Relaxed structures from a DFT study of a free-standing (110) film of 5 cation layers cut from monoclinic (P21/c) ZrO2; bare

They can include metastable forms, forms that only their symmetry keeps from distorting, and reference structures, such as a clean host or a free molecule. Many lattices were held, and may come from another functional. Learned potentials proposed many of the starting structures, and made any amorphous part.

A film (20 O and 10 Zr atoms), relaxed in r2SCAN+rVV10:
30
Lattice="5.2913 0 0 -0.8144 7.2829 0 0 0 22.2" pbc="T T F"
O 3.282 2.14 7.003
O 0.514 2.013 7.073
O 2.119 6.465 7.13
Zr 4.633 3.703 7.361
O -0.573 5.793 7.366
Zr 4.507 0.374 7.481
O 1.049 4.049 8.44
Zr 1.965 2.214 8.672
Zr 1.146 6.068 8.796
O 0.68 0.47 9.104
O 3.694 3.523 9.054
O 3.366 0.577 9.211
O 2.361 5.655 10.539
O 1.912 2.699 10.73
O -0.297 5.512 10.656
Zr 4.655 0.044 10.821
Zr 3.676 3.844 11.063
O 4.548 2.013 11.445
O 1.183 0.352 11.953
Zr 1.11 5.769 12.357
Zr 1.074 2.236 12.739
O 3.099 6.765 12.662
O 2.436 4.023 12.818
O -0.19 4.092 12.852
O 2.474 1.911 14.294
Zr 3.745 3.557 14.333
O 1.126 6.415 14.263
O 4.994 1.835 14.352
Zr 2.889 7.226 14.525
O 3.564 5.366 15.197

A film (20 O and 10 Zr atoms), relaxed in r2SCAN+rVV10:
30
Lattice="5.2913 0 0 -0.8144 7.2829 0 0 0 22.3" pbc="T T F"
O 3.291 2.129 6.995
O 0.52 1.999 7.072
O 2.119 6.46 7.131
Zr 4.64 3.697 7.355
O -0.571 5.786 7.363
Zr 4.51 0.365 7.493
O 1.053 4.042 8.434
Zr 1.967 2.199 8.652
Zr 1.147 6.067 8.793
O 3.692 3.52 9.04
O 0.668 0.455 9.118
O 3.358 0.575 9.215
O 2.387 5.664 10.522
O 1.9 2.693 10.703
O -0.263 5.494 10.677
Zr 4.63 0.022 10.856
Zr 3.697 3.846 11.052
O 4.495 1.982 11.448
O 1.148 0.339 11.962
Zr 1.114 5.728 12.361
Zr 1.096 2.285 12.64
O 2.464 4.062 12.746
O -0.188 4.022 12.823
O 3.063 6.715 12.75
O 0.535 6.309 14.209
O 2.258 2.095 14.285
Zr 3.693 3.393 14.34
O 4.955 1.719 14.391
Zr 4.026 6.911 14.47
O 3.495 5.144 15.305
